Relaxed structures from a DFT study of interstitial H near the interface of Si4O5N2 on Si(001)

They can include metastable forms and reference structures, such as a clean host or a free molecule. Learned potentials proposed many of the starting structures, and made any amorphous part.

A periodic cell (H7N22O54Si154, charge -1), relaxed in r2SCAN:
237
Lattice="11.5491 0 0 0 11.5491 0 -0.5436 -0.5228 28.8671" pbc="T T T"
O 10.913 7.29 0.16
O 0.399 11.34 0.292
O 3.303 11.313 0.317
Si 10.304 11.41 0.5
Si 9.301 3.836 0.565
O 5.145 6.018 0.586
Si 4.945 11.246 0.627
Si 2.195 3.555 0.658
Si 4.57 7.529 0.65
Si 5.192 3.277 0.826
Si 9.471 7.442 1.007
Si 2.272 7.582 1.018
Si 1.847 11.343 1.119
Si 9.567 1.782 1.805
O 5.562 8.067 1.825
Si 5.471 5.23 2.034
Si 1.794 5.519 2.026
Si 9.554 9.574 1.964
Si 5.482 1.45 2.13
Si 1.839 1.819 2.23
Si 9.382 5.506 2.225
Si 5.536 9.656 2.286
Si 1.818 9.417 2.381
Si 7.585 1.711 3.246
Si 11.355 1.848 3.412
Si 11.404 5.549 3.432
Si 7.391 5.594 3.41
Si 7.617 9.644 3.391
Si 3.651 5.551 3.508
Si 11.34 9.447 3.519
Si 3.696 1.712 3.632
Si 3.691 9.555 3.741
Si 7.495 3.632 4.72
Si 7.498 7.596 4.701
Si 7.584 -0.065 4.808
Si 11.355 7.488 4.817
Si 11.365 11.439 4.789
Si 3.698 3.674 4.916
Si 11.379 3.691 4.861
Si 3.699 7.502 4.879
Si 3.642 11.437 5.055
Si 9.402 7.526 6.136
Si 9.471 -0.111 6.188
Si 1.746 3.668 6.242
Si 5.649 3.657 6.208
Si 9.406 3.685 6.153
Si 1.735 7.524 6.193
Si 5.645 7.548 6.184
Si 5.666 11.422 6.215
Si 1.669 11.416 6.264
Si 5.654 5.61 7.541
Si 9.409 5.611 7.526
Si 5.621 9.482 7.543
Si 9.447 9.478 7.504
Si 1.725 1.766 7.622
Si 5.625 1.758 7.596
Si 9.457 1.785 7.573
Si 1.743 5.614 7.583
Si 1.71 9.457 7.554
Si 3.682 1.738 8.934
Si 7.537 1.754 8.946
Si 3.712 5.601 8.907
Si 7.532 5.626 8.949
Si 11.334 5.595 8.914
Si 3.662 9.481 8.87
Si 7.54 9.486 8.903
Si 11.35 9.466 8.909
Si 11.363 1.763 8.97
Si 11.32 7.544 10.233
Si 3.713 7.566 10.213
Si -0.17 -0.18 10.318
Si 7.526 -0.167 10.322
Si -0.165 3.681 10.302
Si 3.674 3.665 10.27
Si 7.522 3.679 10.28
Si 7.532 7.583 10.282
Si 3.657 11.361 10.29
H 1.729 9.244 10.559
Si 1.744 7.847 11.465
Si 9.441 3.644 11.62
Si 5.594 3.688 11.631
Si 5.59 7.65 11.606
Si 9.455 7.592 11.628
Si 1.765 -0.18 11.698
Si 5.564 -0.158 11.662
Si 9.459 -0.154 11.681
Si 1.771 3.712 11.664
Si 9.488 5.61 12.854
Si 1.75 5.729 12.871
Si 5.533 5.696 12.858
Si 1.747 1.776 13.04
Si 5.561 1.76 13.019
Si 9.445 1.76 13.059
Si 5.608 9.523 13.111
Si 9.459 9.492 13.073
Si 1.813 9.507 13.153
Si 7.517 5.767 14.045
Si -0.173 5.449 14.218
Si 3.66 5.691 14.283
Si -0.175 1.724 14.437
Si 7.48 1.727 14.383
Si 3.666 1.829 14.433
Si -0.155 9.428 14.428
Si 7.558 9.62 14.507
Si 3.723 9.473 14.563
Si 7.326 3.857 15.295
Si -0.127 7.359 15.526
Si 7.529 7.547 15.589
Si 3.609 3.83 15.734
Si -0.192 -0.218 15.817
Si 3.744 -0.077 15.826
Si -0.264 3.633 15.822
Si 3.739 7.472 15.874
Si 7.62 -0.017 16.056
Si 9.071 3.861 16.749
Si 5.618 4.446 16.805
Si 9.488 7.082 16.77
Si 5.779 6.795 16.946
Si 1.686 6.883 16.923
Si 1.747 0.187 17.026
H 1.728 1.686 17.059
Si 1.702 4.378 17.058
Si 5.583 -0.032 17.316
N 9.276 5.431 17.419
Si 9.679 -0.028 17.481
O 8.308 2.767 17.796
O 1.369 7.844 18.234
O 5.363 10.119 18.221
N 5.659 1.346 18.448
O 6.04 3.958 18.36
N 9.77 7.637 18.417
O 6.278 6.981 18.511
O 9.476 10.244 18.472
O 10.234 1.123 18.551
Si 6.905 2.608 18.617
O 1.981 3.719 18.553
Si 9.695 6.01 18.947
Si 1.843 -0.049 19.358
Si 9.386 8.94 19.421
O 11.125 5.443 19.464
N 3.558 -0.099 19.63
O 3.412 8.671 19.575
Si 4.426 9.944 19.558
Si 1.803 8.377 19.687
Si 4.542 1.323 19.8
Si 7.133 7.066 19.884
Si 10.867 1.327 20.045
N 1.044 1.493 19.961
Si 1.922 3.044 20.028
N 7.798 8.668 20.019
O 7.404 2.329 20.127
N 8.48 5.927 20.128
N 1.182 9.994 20.056
N 3.483 2.53 20.578
O 1.351 7.106 20.686
O 7.557 -0.298 20.818
Si 0.441 5.704 20.817
O 10.367 9.029 20.769
O 5.409 9.707 20.823
O 10.606 0.002 20.929
O 10.147 2.508 20.905
H 6.145 6.84 20.94
O 1.324 4.299 20.979
Si 7.014 9.746 21.073
Si 7.046 1.189 21.244
Si -0.104 10.196 21.182
N 5.365 1.161 21.359
Si 9.009 5.647 21.73
N 10.745 5.869 22.032
H 2.892 0.531 22.096
Si 3.875 1.618 22.078
O 8.619 4.16 22.234
Si 9.25 2.676 22.268
O 7.996 1.653 22.469
O 8.098 6.694 22.569
O 7.316 9.273 22.61
O 0.542 10.366 22.674
Si 7.229 7.819 23.321
O 5.64 7.429 23.37
O 10.175 2.455 23.566
O 3.944 2.053 23.652
H 1.261 4.739 23.729
Si 10.957 6.163 23.718
O 10.797 7.749 24.068
Si 1.008 10.89 24.161
H 7.072 4.388 24.331
N 0.859 5.464 24.308
O 3.226 8.091 24.336
O 2.516 -0.067 24.373
O 9.648 5.537 24.467
O 0.054 0.556 24.623
Si 4.706 7.513 24.689
Si 3.581 1.042 24.918
Si 10.489 1.673 24.941
N 7.833 7.752 24.925
N 0.877 9.486 25.128
N 7.108 4.954 25.168
Si 8.382 6.089 25.321
Si 10.903 8.757 25.341
O 4.915 0.273 25.421
O 4.599 6.027 25.373
O 9.788 9.92 25.427
Si 2.195 8.503 25.543
O 9.21 0.927 25.602
N 5.375 8.621 25.823
O 11.011 2.787 25.976
Si 1.347 5.55 25.963
Si 7.057 8.833 26.039
N 7.271 10.555 26.023
O 3.028 1.951 26.137
Si 5.732 5.144 26.168
O 1.81 7.078 26.215
Si 8.9 11.019 26.242
O 2.476 4.47 26.39
Si 5.93 -0.08 26.656
O 10.878 7.915 26.717
O 2.958 9.384 26.652
N 5.096 3.672 26.792
N 8.866 6.158 26.945
Si 3.401 3.288 27.016
N 0.003 5.258 27.005
Si 4.45 9.102 27.175
O 6.489 1.299 27.3
Si -0.394 3.617 27.348
O 6.292 6.035 27.416
Si 10.457 6.512 27.424
O 7.45 8.382 27.556
O 9.228 11.008 27.832
Si 6.076 2.752 27.931
N 5.099 10.537 27.881
Si 7.624 6.796 27.954
O 0.721 2.833 28.201
O 4.366 7.882 28.213
O 9.882 3.595 28.308
O 7.431 3.446 28.476
H 1.21 7.301 28.529
N 3.187 2.986 28.728

A periodic cell (H7N22O54Si154, charge -1), relaxed in r2SCAN:
237
Lattice="11.5491 0 0 0 11.5491 0 -0.5436 -0.5228 28.8671" pbc="T T T"
O 10.917 7.293 0.16
O 0.403 11.345 0.292
O 3.309 11.317 0.318
Si 10.308 11.414 0.5
Si 9.304 3.837 0.562
O 5.149 6.021 0.585
Si 4.574 7.533 0.649
Si 4.951 11.25 0.629
Si 2.2 3.555 0.655
Si 5.198 3.28 0.826
Si 9.474 7.445 1.007
Si 2.276 7.584 1.017
Si 1.852 11.347 1.119
Si 9.566 1.785 1.805
O 5.567 8.072 1.823
Si 5.473 5.233 2.034
Si 1.797 5.52 2.022
Si 9.557 9.577 1.963
Si 5.489 1.455 2.134
Si 1.842 1.822 2.229
Si 9.383 5.507 2.22
Si 5.539 9.659 2.287
Si 1.822 9.42 2.379
Si 7.59 1.717 3.258
Si 11.355 1.854 3.407
Si 11.404 5.548 3.422
Si 7.395 5.594 3.409
Si 7.62 9.648 3.393
Si 3.653 5.551 3.507
Si 11.343 9.45 3.516
Si 3.699 1.718 3.632
Si 3.693 9.559 3.74
Si 7.492 3.642 4.733
Si 7.505 7.596 4.699
Si 7.585 -0.066 4.817
Si 11.356 7.486 4.807
Si 11.367 11.446 4.783
Si 3.701 3.678 4.921
Si 11.385 3.695 4.858
Si 3.701 7.504 4.874
Si 3.645 11.441 5.054
Si 9.41 7.53 6.136
Si 9.48 -0.107 6.191
Si 5.645 3.649 6.226
Si 1.747 3.659 6.245
Si 9.415 3.699 6.152
Si 1.732 7.516 6.182
Si 5.65 7.537 6.177
Si 5.664 11.433 6.223
Si 1.668 -0.109 6.255
Si 9.419 5.624 7.536
Si 1.705 9.466 7.511
Si 5.629 9.472 7.524
Si 9.447 9.479 7.512
Si 1.762 1.767 7.64
Si 5.59 1.755 7.623
Si 9.455 1.799 7.562
Si 1.753 5.61 7.577
Si 5.643 5.609 7.551
Si 3.655 9.447 8.809
Si 7.533 1.764 8.929
Si 11.369 1.784 8.942
Si 3.699 5.603 8.927
Si 7.533 5.63 8.944
Si 11.356 5.629 8.92
Si 7.536 9.492 8.909
Si 11.364 9.489 8.904
Si 3.68 1.609 9.009
Si 3.686 3.62 10.23
Si 3.663 7.589 10.24
Si -0.188 -0.142 10.306
Si 7.537 -0.144 10.315
Si -0.171 3.695 10.291
Si 7.52 3.682 10.273
Si -0.172 7.584 10.269
Si 7.531 7.581 10.279
Si 3.658 11.1 10.469
H 3.643 9.705 11.444
Si 9.438 3.648 11.614
Si 1.783 3.671 11.624
Si 5.588 3.697 11.618
Si 1.753 7.573 11.641
Si 9.464 7.613 11.626
Si 5.577 7.677 11.597
Si 9.457 -0.156 11.681
Si 1.705 -0.132 11.711
Si 5.618 -0.132 11.684
Si 9.48 5.619 12.84
Si 5.539 5.71 12.833
Si 1.753 5.601 12.947
Si 5.577 1.784 13.019
Si 1.73 1.787 13.063
Si 9.444 1.764 13.055
Si 1.814 9.481 13.053
Si 5.624 9.539 13.102
Si 9.456 9.497 13.082
Si 7.513 5.782 14.04
Si -0.211 5.444 14.246
Si 3.694 5.685 14.299
Si -0.188 1.72 14.45
Si 7.486 1.737 14.39
Si 3.674 1.82 14.428
Si -0.135 9.417 14.394
Si 3.717 9.473 14.51
Si 7.557 9.624 14.516
Si 7.334 3.87 15.292
Si -0.127 7.368 15.529
Si 7.536 7.553 15.594
Si 3.613 3.816 15.739
Si -0.186 -0.238 15.806
Si 3.738 -0.095 15.813
Si -0.266 3.621 15.841
Si 3.736 7.49 15.865
Si 7.628 -0.014 16.058
Si 9.069 3.866 16.755
Si 5.622 4.452 16.799
Si 9.49 7.084 16.776
Si 5.78 6.805 16.944
Si 1.688 6.884 16.921
Si 1.748 0.182 17.019
H 1.726 1.681 17.052
Si 1.707 4.379 17.062
Si 5.583 -0.037 17.308
N 9.285 5.433 17.424
Si 9.683 -0.035 17.474
O 8.306 2.769 17.794
O 1.373 7.842 18.233
O 5.366 10.117 18.218
N 5.654 1.346 18.439
O 6.037 3.959 18.353
N 9.777 7.638 18.421
O 10.242 1.122 18.539
O 6.278 6.979 18.51
O 9.478 10.244 18.473
Si 6.901 2.607 18.61
O 1.987 3.72 18.555
Si 9.702 6.012 18.951
Si 1.844 -0.051 19.353
Si 9.389 8.941 19.423
O 11.132 5.442 19.466
N 3.559 -0.102 19.625
O 3.415 8.67 19.573
Si 4.428 9.943 19.556
Si 1.806 8.376 19.686
Si 4.542 1.321 19.796
Si 7.136 7.065 19.883
Si 10.87 1.327 20.037
N 1.047 1.492 19.955
Si 1.925 3.043 20.029
N 7.8 8.667 20.017
O 7.4 2.327 20.119
N 8.484 5.927 20.128
N 1.183 9.993 20.054
N 3.486 2.528 20.577
O 1.355 7.105 20.686
O 7.56 -0.3 20.814
Si 0.446 5.703 20.82
O 10.368 9.031 20.772
O 5.411 9.707 20.82
O 10.608 0.002 20.921
O 10.147 2.507 20.895
H 6.148 6.838 20.939
O 1.327 4.297 20.98
Si 7.016 9.745 21.071
Si 7.047 1.187 21.239
Si -0.102 10.198 21.181
N 5.367 1.157 21.354
Si 9.013 5.648 21.731
N 10.748 5.87 22.032
H 2.894 0.529 22.094
Si 3.878 1.614 22.076
O 8.624 4.159 22.23
Si 9.253 2.675 22.262
O 7.999 1.653 22.462
O 8.101 6.695 22.567
O 7.319 9.274 22.608
O 0.544 10.372 22.672
Si 7.232 7.82 23.321
O 5.644 7.43 23.369
O 3.949 2.052 23.649
O 10.18 2.452 23.559
H 1.255 4.729 23.734
Si 10.96 6.164 23.719
O 10.801 7.75 24.069
Si 1.012 10.893 24.161
H 7.075 4.389 24.332
N 0.862 5.465 24.308
O 3.23 8.094 24.335
O 2.52 -0.066 24.371
O 9.649 5.538 24.463
O 0.06 0.56 24.624
Si 4.71 7.516 24.689
Si 3.586 1.044 24.916
Si 10.492 1.675 24.938
N 7.837 7.754 24.923
N 0.881 9.488 25.126
N 7.111 4.957 25.168
Si 8.385 6.091 25.32
Si 10.908 8.76 25.341
O 4.919 0.274 25.42
O 4.602 6.031 25.373
O 9.792 9.922 25.426
Si 2.2 8.506 25.542
O 9.214 0.929 25.598
N 5.38 8.624 25.822
O 11.012 2.793 25.971
Si 1.351 5.552 25.963
Si 7.061 8.836 26.038
N 7.276 10.558 26.022
O 3.033 1.954 26.134
Si 5.735 5.147 26.168
O 1.813 7.081 26.213
Si 8.904 11.022 26.241
O 2.48 4.472 26.389
O 2.962 9.387 26.649
Si 5.934 -0.078 26.656
O 10.883 7.918 26.717
N 5.099 3.675 26.79
N 8.871 6.161 26.944
Si 3.405 3.29 27.016
N 0.007 5.26 27.005
Si 4.454 9.105 27.174
O 6.493 1.302 27.297
Si -0.39 3.619 27.346
O 6.296 6.039 27.414
Si 10.461 6.514 27.425
O 7.455 8.385 27.555
O 9.233 11.013 27.831
Si 6.08 2.755 27.929
N 5.103 10.541 27.881
Si 7.629 6.799 27.953
O 0.729 2.834 28.195
O 4.369 7.884 28.211
O 9.889 3.594 28.308
O 7.436 3.45 28.468
H 1.214 7.303 28.527
N 3.193 2.986 28.726

A periodic cell (H7N22O54Si154, charge -1), relaxed in r2SCAN:
237
Lattice="11.5491 0 0 0 11.5491 0 -0.5436 -0.5228 28.8671" pbc="T T T"
O 10.91 7.277 0.158
O 0.399 11.315 0.274
O 3.307 11.284 0.303
Si 10.304 11.389 0.488
Si 9.297 3.82 0.562
O 5.155 6 0.581
Si 4.573 7.509 0.642
Si 4.948 11.228 0.622
Si 2.202 3.538 0.652
Si 5.202 3.264 0.822
Si 9.466 7.424 1.004
Si 2.275 7.556 1.009
Si 1.848 11.317 1.1
Si 9.554 1.755 1.786
O 5.565 8.049 1.816
Si 5.474 5.214 2.032
Si 1.793 5.495 2.018
Si 9.55 9.556 1.954
Si 5.484 1.431 2.121
Si 1.841 1.79 2.207
Si 9.376 5.487 2.222
Si 5.539 9.637 2.279
Si 1.817 9.394 2.366
Si 7.583 1.687 3.246
Si 11.352 1.811 3.372
Si 11.402 5.521 3.42
Si 7.389 5.574 3.414
Si 7.618 9.623 3.386
Si 3.649 5.53 3.501
Si 11.338 9.42 3.502
Si 3.694 1.692 3.614
Si 3.689 9.534 3.726
Si 7.492 3.611 4.722
Si 7.499 7.579 4.701
Si 11.375 3.641 4.821
Si 11.353 7.464 4.801
Si 11.363 11.416 4.766
Si 7.583 11.455 4.811
Si 3.695 3.648 4.902
Si 3.695 7.484 4.867
Si 3.641 11.416 5.039
Si 9.424 3.646 6.127
Si 9.41 7.494 6.125
Si 1.728 3.628 6.201
Si 5.639 3.638 6.204
Si 1.728 7.501 6.174
Si 5.639 7.524 6.175
Si 1.664 11.402 6.239
Si 5.655 11.398 6.215
Si 9.48 11.41 6.181
Si 1.714 5.57 7.526
Si 5.64 5.591 7.537
Si 9.436 5.567 7.494
Si 1.703 9.447 7.525
Si 9.447 9.446 7.494
Si 5.616 9.452 7.545
Si 1.722 1.744 7.606
Si 5.623 1.737 7.593
Si 9.452 1.758 7.563
Si 3.678 1.718 8.927
Si 7.536 1.724 8.946
Si 3.657 5.573 8.862
Si 7.556 5.57 8.894
Si 11.349 5.608 8.912
Si 3.643 9.478 8.861
Si 7.544 9.468 8.895
Si 11.355 9.467 8.902
Si 11.361 1.759 8.954
Si 3.579 7.525 10.155
Si 7.585 7.517 10.188
Si -0.179 -0.177 10.315
Si -0.178 3.682 10.288
Si 3.678 3.654 10.256
Si 7.516 3.655 10.269
Si -0.185 7.568 10.267
Si 3.661 11.345 10.299
Si 7.523 11.351 10.327
Si 5.567 7.302 11.272
Si 5.591 3.645 11.63
Si 9.431 3.642 11.611
Si 1.765 3.653 11.63
Si 1.74 7.558 11.645
Si 9.449 7.611 11.627
Si 1.761 -0.175 11.694
Si 5.568 -0.153 11.678
Si 9.454 -0.156 11.693
H 5.712 8.482 12.492
Si 5.529 5.632 12.825
Si 9.47 5.619 12.836
Si 5.566 1.747 13.03
Si 1.749 5.59 12.952
Si 1.742 1.76 13.067
Si 9.438 1.77 13.062
Si 1.81 9.463 13.085
Si 9.439 9.504 13.095
Si 5.624 9.822 13.407
Si 7.502 5.819 14.03
Si -0.221 5.456 14.246
Si 3.688 5.709 14.299
Si -0.19 1.722 14.448
Si 3.671 1.839 14.445
Si 7.482 1.756 14.396
Si -0.145 9.437 14.406
Si 3.654 9.524 14.622
Si 7.609 9.717 14.626
Si 7.324 3.902 15.287
Si -0.127 7.381 15.53
Si 7.519 7.586 15.59
Si 3.606 3.844 15.744
Si -0.204 -0.222 15.822
Si -0.269 3.634 15.838
Si 3.694 -0.035 15.873
Si 3.727 7.494 15.883
Si 7.649 0.056 16.113
Si 9.063 3.894 16.752
Si 5.619 4.478 16.807
Si 9.481 7.12 16.773
Si 1.679 6.897 16.937
Si 5.778 6.827 16.952
Si 1.701 0.25 17.06
H 1.608 1.742 17.095
Si 1.698 4.395 17.072
Si 5.577 -0.001 17.326
N 9.286 5.463 17.415
Si 9.679 0.014 17.511
O 8.304 2.807 17.804
O 1.363 7.87 18.239
O 5.367 10.149 18.231
O 6.036 3.989 18.361
N 9.767 7.668 18.42
N 5.649 1.381 18.455
O 6.279 7.008 18.515
O 9.479 10.281 18.498
O 10.257 1.161 18.572
Si 6.9 2.637 18.624
O 1.985 3.737 18.566
Si 9.701 6.039 18.945
Si 1.839 -0.019 19.381
Si 9.383 8.967 19.431
O 11.134 5.474 19.461
N 3.556 -0.074 19.636
O 3.411 8.698 19.572
Si 4.425 9.97 19.565
Si 1.802 8.404 19.692
Si 4.539 1.35 19.81
Si 7.136 7.085 19.888
N 1.052 1.521 19.998
Si 1.927 3.07 20.046
N 7.796 8.688 20.028
Si 10.877 1.355 20.072
O 7.404 2.346 20.13
N 8.485 5.944 20.125
N 1.181 10.018 20.068
N 3.489 2.557 20.593
O 1.352 7.132 20.691
O 7.557 -0.281 20.829
Si 0.444 5.73 20.819
O 10.365 9.049 20.778
O 5.406 9.727 20.83
O 10.609 0.025 20.947
O 10.148 2.534 20.922
H 6.147 6.851 20.942
O 1.329 4.33 20.987
Si 7.011 9.764 21.083
Si -0.107 10.214 21.192
Si 7.045 1.207 21.25
N 5.366 1.178 21.366
Si 9.011 5.663 21.728
N 10.745 5.882 22.03
H 2.892 0.549 22.1
Si 3.877 1.633 22.089
O 8.613 4.179 22.238
Si 9.245 2.697 22.28
O 7.991 1.674 22.476
O 8.102 6.713 22.56
O 7.309 9.286 22.619
O 0.539 10.37 22.683
Si 7.227 7.827 23.322
O 5.64 7.429 23.365
O 10.168 2.467 23.577
O 3.947 2.059 23.664
H 1.256 4.728 23.726
Si 10.959 6.162 23.718
O 10.805 7.747 24.072
Si 1.006 10.894 24.17
H 7.073 4.386 24.32
N 0.859 5.457 24.305
O 3.224 8.087 24.332
O 2.513 -0.064 24.372
O 9.646 5.537 24.46
O 0.051 0.561 24.627
Si 4.704 7.507 24.684
Si 3.581 1.04 24.922
Si 10.481 1.673 24.945
N 7.833 7.748 24.923
N 0.877 9.488 25.134
N 7.107 4.949 25.158
Si 8.381 6.085 25.316
Si 10.904 8.756 25.344
O 4.912 0.265 25.421
O 4.598 6.019 25.362
O 9.787 9.916 25.415
Si 2.195 8.5 25.54
O 9.202 0.921 25.596
N 5.374 8.61 25.82
O 10.999 2.783 25.984
Si 1.348 5.544 25.961
Si 7.054 8.825 26.039
N 7.268 10.546 26.017
O 3.024 1.946 26.141
Si 5.731 5.136 26.158
O 1.805 7.074 26.208
Si 8.896 11.011 26.233
O 2.478 4.467 26.39
O 2.959 9.377 26.648
Si 5.929 -0.091 26.653
O 10.873 7.915 26.72
N 5.097 3.664 26.784
N 8.866 6.15 26.94
Si 3.403 3.283 27.016
N 0.003 5.254 27.002
Si 4.45 9.089 27.173
O 6.489 1.289 27.294
Si -0.391 3.614 27.353
O 6.291 6.028 27.406
Si 10.455 6.506 27.422
O 7.448 8.373 27.556
O 9.228 10.993 27.821
Si 6.08 2.744 27.922
Si 7.622 6.785 27.95
N 5.103 10.523 27.877
O 0.735 2.828 28.188
O 4.362 7.866 28.206
O 9.897 3.592 28.327
O 7.441 3.438 28.451
H 1.214 7.276 28.52
N 3.197 2.976 28.726

A periodic cell (H7N22O54Si154, net moment 1 μB), relaxed in r2SCAN:
237
Lattice="11.5491 0 0 0 11.5491 0 -0.5436 -0.5228 28.8671" pbc="T T T"
O 10.908 7.282 0.16
O 0.394 11.327 0.286
O 3.305 11.299 0.311
Si 10.299 11.398 0.486
Si 2.198 3.544 0.647
Si 9.295 3.83 0.562
O 5.153 6.008 0.585
Si 4.572 7.518 0.645
Si 4.947 11.236 0.618
Si 5.199 3.27 0.819
Si 9.462 7.431 0.999
Si 2.271 7.566 1.004
Si 1.846 11.328 1.104
Si 9.553 1.766 1.79
O 5.554 8.055 1.831
Si 5.471 5.22 2.031
Si 1.79 5.506 2.014
Si 9.547 9.562 1.951
Si 5.482 1.44 2.123
Si 1.837 1.803 2.212
Si 9.373 5.497 2.223
Si 5.532 9.646 2.28
Si 1.815 9.402 2.365
Si 7.581 1.697 3.248
Si 11.348 1.825 3.379
Si 11.4 5.533 3.417
Si 7.386 5.584 3.413
Si 7.614 9.632 3.383
Si 3.645 5.539 3.497
Si 11.335 9.431 3.499
Si 3.692 1.7 3.615
Si 3.684 9.545 3.729
Si 7.492 3.622 4.72
Si 7.495 7.589 4.697
Si 7.579 -0.086 4.809
Si 11.373 3.658 4.825
Si 11.351 7.476 4.798
Si 11.358 11.425 4.764
Si 3.692 3.659 4.901
Si 3.692 7.492 4.864
Si 3.636 11.427 5.041
Si 9.42 3.658 6.133
Si 9.406 7.506 6.124
Si 1.729 3.638 6.206
Si 5.638 3.643 6.2
Si 1.727 7.509 6.174
Si 5.635 7.532 6.173
Si 1.659 11.413 6.239
Si 5.652 11.406 6.211
Si 9.476 11.419 6.179
Si 1.715 5.581 7.534
Si 5.642 5.597 7.532
Si 9.433 5.583 7.499
Si 1.699 9.456 7.522
Si 5.613 9.459 7.539
Si 9.444 9.457 7.496
Si 5.622 1.743 7.59
Si 1.72 1.752 7.607
Si 9.453 1.766 7.562
Si 3.677 1.722 8.921
Si 7.535 1.73 8.94
Si 3.662 5.573 8.858
Si 7.554 5.573 8.895
Si 11.347 5.614 8.914
Si 3.641 9.483 8.853
Si 7.536 9.472 8.893
Si 11.352 9.473 8.899
Si 11.361 1.764 8.954
Si 3.576 7.535 10.156
Si 7.581 7.523 10.195
Si -0.177 -0.173 10.312
Si -0.179 3.685 10.288
Si 3.678 3.652 10.255
Si 7.521 3.656 10.268
Si -0.188 7.576 10.269
Si 3.658 11.351 10.294
Si 7.529 11.36 10.324
Si 5.558 7.318 11.3
Si 5.595 3.64 11.624
Si 9.433 3.641 11.614
Si 1.765 3.651 11.632
Si 9.448 7.606 11.635
Si 1.761 -0.173 11.692
Si 9.458 -0.154 11.689
Si 5.571 -0.144 11.669
Si 1.737 7.553 11.651
H 5.708 8.481 12.487
Si 5.529 5.623 12.835
Si 9.474 5.613 12.842
Si 5.566 1.751 13.032
Si 1.747 5.583 12.958
Si 1.743 1.758 13.065
Si 9.442 1.767 13.061
Si 1.813 9.464 13.082
Si 9.444 9.505 13.09
Si 5.634 9.833 13.398
Si 7.505 5.811 14.031
Si -0.219 5.446 14.252
Si 3.686 5.696 14.301
Si -0.187 1.714 14.449
Si 7.485 1.749 14.396
Si 3.669 1.83 14.445
Si -0.143 9.428 14.405
Si 3.663 9.513 14.614
Si 7.619 9.707 14.624
Si 7.326 3.894 15.287
Si -0.125 7.372 15.531
Si 7.523 7.578 15.594
Si 3.608 3.834 15.749
Si -0.195 -0.229 15.822
Si -0.267 3.623 15.842
Si 3.701 -0.045 15.873
Si 3.732 7.485 15.885
Si 7.652 0.052 16.119
Si 9.064 3.882 16.755
Si 5.622 4.467 16.808
Si 9.484 7.105 16.777
Si 1.68 6.89 16.941
Si 5.781 6.819 16.956
Si 1.711 0.23 17.063
H 1.639 1.725 17.076
Si 1.7 4.383 17.078
Si 5.58 -0.01 17.334
N 9.289 5.45 17.415
Si 9.685 -0.001 17.51
O 8.302 2.791 17.796
O 1.367 7.865 18.236
O 5.366 10.136 18.226
O 6.039 3.979 18.357
N 9.768 7.657 18.418
N 5.649 1.372 18.453
O 6.282 6.996 18.514
O 9.479 10.264 18.488
O 10.261 1.151 18.559
Si 6.901 2.627 18.626
O 1.987 3.723 18.564
Si 9.702 6.027 18.95
Si 1.842 -0.031 19.388
Si 9.384 8.956 19.432
O 11.136 5.464 19.459
N 3.559 -0.084 19.632
O 3.413 8.686 19.568
Si 4.427 9.958 19.566
Si 1.804 8.394 19.696
Si 4.54 1.341 19.814
Si 7.136 7.076 19.893
N 1.052 1.509 19.991
Si 1.928 3.059 20.049
N 7.796 8.679 20.024
Si 10.876 1.345 20.066
O 7.405 2.338 20.128
N 8.485 5.936 20.125
N 1.184 10.008 20.069
N 3.489 2.546 20.592
O 1.354 7.121 20.686
O 7.557 -0.288 20.819
Si 0.444 5.72 20.821
O 10.368 9.038 20.774
O 5.409 9.718 20.828
O 10.604 0.012 20.932
O 10.147 2.525 20.913
H 6.142 6.842 20.94
O 1.328 4.318 20.984
Si 7.014 9.757 21.082
Si -0.107 10.206 21.194
Si 7.048 1.198 21.251
N 5.368 1.171 21.365
Si 9.011 5.656 21.732
N 10.746 5.878 22.03
H 2.897 0.54 22.101
Si 3.88 1.627 22.093
O 8.615 4.171 22.234
Si 9.249 2.689 22.277
O 7.998 1.664 22.473
O 8.098 6.708 22.558
O 7.315 9.282 22.616
O 0.535 10.375 22.683
Si 7.227 7.824 23.323
O 5.64 7.432 23.365
O 10.178 2.462 23.57
O 3.948 2.058 23.664
H 1.25 4.722 23.734
Si 10.959 6.163 23.719
O 10.803 7.748 24.071
Si 1.006 10.895 24.172
H 7.072 4.382 24.325
N 0.859 5.459 24.307
O 3.224 8.091 24.333
O 2.515 -0.065 24.373
O 9.645 5.536 24.458
O 0.055 0.563 24.634
Si 4.704 7.511 24.684
Si 3.58 1.04 24.924
Si 10.483 1.675 24.944
N 7.834 7.748 24.924
N 0.876 9.488 25.134
N 7.106 4.95 25.16
Si 8.381 6.084 25.315
Si 10.904 8.757 25.343
O 4.912 0.268 25.423
O 4.596 6.023 25.363
O 9.787 9.918 25.417
Si 2.195 8.503 25.542
O 9.201 0.924 25.593
N 5.375 8.613 25.821
O 10.991 2.79 25.983
Si 1.348 5.548 25.962
Si 7.056 8.827 26.038
N 7.269 10.549 26.018
O 3.024 1.946 26.143
Si 5.729 5.14 26.157
O 1.806 7.077 26.212
Si 8.896 11.015 26.23
O 2.477 4.47 26.393
Si 5.931 -0.086 26.653
O 10.873 7.916 26.72
O 2.958 9.378 26.653
N 5.095 3.667 26.786
N 8.865 6.15 26.941
Si 3.401 3.285 27.013
N 0.003 5.257 27.006
Si 4.452 9.094 27.172
O 6.491 1.292 27.298
Si -0.395 3.618 27.351
O 6.288 6.03 27.408
Si 10.454 6.509 27.422
O 7.449 8.376 27.556
O 9.227 11.002 27.821
Si 6.08 2.748 27.919
Si 7.62 6.787 27.945
N 5.102 10.53 27.879
O 0.728 2.827 28.19
O 4.37 7.878 28.216
O 9.898 3.6 28.334
O 7.436 3.443 28.46
H 1.208 7.288 28.517
N 3.193 2.981 28.727
